Relaxed structures: I4/mmm Th2N2Te(103) on Fm-3m NaBr(110)

2 cells of Th2N2Te(103) on 3 of NaBr(110), with [010] along [1-10]; the film is strained by +1.7% and −1.6% in the plane and +0.5% along its normal. The learned potential PET-MAD placed the film on the substrate, for up to three pairs of terminations. DFT then relaxed up to 6 Å on each side of the interface, with the rest of the substrate held and the rest of the film rigid, and the same atoms of each slab alone.

The interface (27 Br, 28 N, 27 Na, 14 Te and 28 Th atoms), relaxed in r2SCAN+rVV10:
124
Lattice="4.165 0 0 0 17.6704 0 0 0 51.84" pbc="T T F"
Br 0.007 2.943 6.745
Br 0.007 8.834 6.745
Br 0.007 14.724 6.745
Na 4.161 0 6.974
Na 4.161 5.89 6.974
Na 4.161 11.781 6.974
Na 2.09 2.946 8.777
Na 2.09 8.836 8.777
Na 2.09 14.726 8.777
Br 2.081 -0.001 8.906
Br 2.081 5.889 8.906
Br 2.081 11.779 8.906
Br 0.001 2.944 10.938
Br 0.001 8.834 10.938
Br 0.001 14.724 10.938
Na 4.162 -0.001 10.989
Na 4.162 5.889 10.989
Na 4.162 11.78 10.989
Br 2.083 0 13.042
Na 2.083 2.945 13.042
Br 2.083 5.89 13.042
Na 2.083 8.835 13.042
Br 2.083 11.78 13.042
Na 2.083 14.725 13.042
Na 0 0 15.124
Br 0 2.945 15.124
Na 0 5.89 15.124
Br 0 8.835 15.124
Na 0 11.78 15.124
Br 0 14.725 15.124
Br 2.083 0 17.207
Na 2.083 2.945 17.207
Br 2.083 5.89 17.207
Na 2.083 8.835 17.207
Br 2.083 11.78 17.207
Na 2.083 14.725 17.207
Br 0.001 8.858 19.121
Na 0.001 5.843 19.216
Br 0.002 2.904 19.317
Na 0.002 11.875 19.304
Br 0.003 14.775 19.502
Na 0.004 17.659 19.486
Na 2.083 8.838 20.916
Br 2.085 6.017 21.171
Br 2.086 11.638 21.316
Na 2.086 3.121 21.404
Br 2.091 0.112 21.8
Na 2.089 14.592 21.831
Br 0.003 3.676 23.364
Na 0.008 6.594 23.354
Na 0.009 10.909 23.5
Br 2.093 8.729 23.643
Na 0.014 0.948 23.832
Br 0.007 13.78 23.823
N 0.01 6.618 25.771
N 2.091 15.548 26.056
Te 2.092 1.519 26.414
Th 0.01 4.397 26.491
Th 2.092 7.404 26.499
Th 2.092 13.31 26.526
Te 0.01 10.401 26.617
Th 0.009 16.228 26.687
N 2.092 5.233 27.217
N 0.009 14.078 27.328
N 0.01 3.879 28.759
N 2.092 12.734 28.801
Te 0.01 7.567 29.434
Th 2.092 10.499 29.439
Th 0.01 1.653 29.457
Th 2.093 4.685 29.52
Te 2.092 16.454 29.522
Th 0.01 13.504 29.58
N 2.092 2.467 30.218
N 0.01 11.294 30.244
N 0.01 1.094 31.73
N 2.092 9.929 31.73
Th 2.093 1.891 32.498
Te 0.011 4.799 32.481
Th 2.094 7.737 32.451
Th 0.01 10.726 32.498
Te 2.094 13.634 32.481
Th 0.012 16.572 32.451
N 0.007 8.53 33.216
N 2.09 17.366 33.216
N 2.092 7.169 34.731
N 0.01 16.004 34.731
Te 0.011 2.039 35.482
Th 2.094 4.976 35.452
Th 0.01 7.966 35.498
Te 2.094 10.874 35.482
Th 0.012 13.812 35.452
Th 2.093 16.801 35.498
N 0.007 5.77 36.217
N 2.09 14.605 36.217
N 2.092 4.409 37.731
N 0.01 13.244 37.731
Th 2.094 2.216 38.452
Th 0.01 5.206 38.499
Te 2.094 8.114 38.482
Th 0.012 11.051 38.452
Th 2.093 14.041 38.499
Te 0.011 16.949 38.482
N 0.007 3.01 39.217
N 2.09 11.845 39.217
N 2.094 1.657 40.703
N 0.011 10.492 40.703
Th 0.011 8.304 41.386
Th 2.093 17.139 41.386
Th 0.007 2.496 41.483
Te 2.109 5.377 41.497
Th 2.09 11.332 41.483
Te 0.026 14.212 41.497
N 0.011 0.249 42.17
N 2.093 9.084 42.17
N 0.011 7.774 43.689
N 2.094 16.61 43.689
Te 2.111 2.588 44.402
Th 2.089 8.617 44.388
Te 0.028 11.423 44.402
Th 0.007 17.453 44.388
Th 0.01 5.648 44.486
Th 2.092 14.483 44.486
N 2.095 6.393 45.141
N 0.013 15.228 45.141

The strained slab of I4/mmm Th2N2Te(103) alone (28 N, 14 Te and 28 Th atoms), relaxed in r2SCAN+rVV10:
70
Lattice="4.165 0 0 0 17.6704 0 0 0 33.6" pbc="T T F"
N 0.013 6.668 7.174
N 2.095 15.503 7.174
Th 2.094 7.439 7.824
Th 0.012 16.274 7.824
Te 2.096 1.633 7.858
Th 0.013 4.456 7.885
Te 0.013 10.468 7.858
Th 2.095 13.291 7.885
N 2.095 5.304 8.591
N 0.013 14.139 8.591
N 0.013 3.985 10.118
N 2.096 12.82 10.118
Th 0.013 1.731 10.765
Te 0.015 7.671 10.771
Th 2.095 10.567 10.765
Te 2.097 16.506 10.771
Th 2.095 4.77 10.89
Th 0.013 13.605 10.89
N 2.096 2.555 11.559
N 0.013 11.39 11.559
N 0.013 1.181 13.051
N 2.096 10.016 13.051
Th 2.096 1.978 13.818
Te 0.015 4.886 13.802
Th 2.097 7.824 13.772
Th 0.014 10.813 13.818
Te 2.097 13.722 13.802
Th 0.015 16.659 13.772
N 0.011 8.617 14.537
N 2.093 17.453 14.537
N 2.096 7.256 16.052
N 0.013 16.091 16.052
Te 0.015 2.126 16.802
Th 2.097 5.064 16.773
Th 0.014 8.053 16.819
Te 2.097 10.961 16.802
Th 0.015 13.899 16.773
Th 2.096 16.889 16.819
N 0.011 5.857 17.538
N 2.093 14.693 17.538
N 2.096 4.496 19.052
N 0.013 13.331 19.052
Th 2.097 2.303 19.773
Th 0.014 5.293 19.82
Te 2.097 8.201 19.803
Th 0.015 11.139 19.773
Th 2.096 14.128 19.82
Te 0.015 17.036 19.803
N 0.011 3.097 20.538
N 2.093 11.932 20.538
N 2.097 1.744 22.024
N 0.015 10.579 22.024
Th 0.014 8.391 22.707
Th 2.097 17.226 22.707
Th 0.011 2.583 22.804
Te 2.112 5.464 22.818
Th 2.093 11.419 22.804
Te 0.03 14.299 22.818
N 0.014 0.336 23.491
N 2.096 9.171 23.491
N 0.014 7.861 25.01
N 2.097 16.697 25.01
Te 2.114 2.675 25.723
Th 2.093 8.704 25.709
Te 0.032 11.51 25.723
Th 0.01 17.54 25.709
Th 0.013 5.735 25.807
Th 2.096 14.57 25.807
N 2.098 6.48 26.462
N 0.016 15.316 26.462
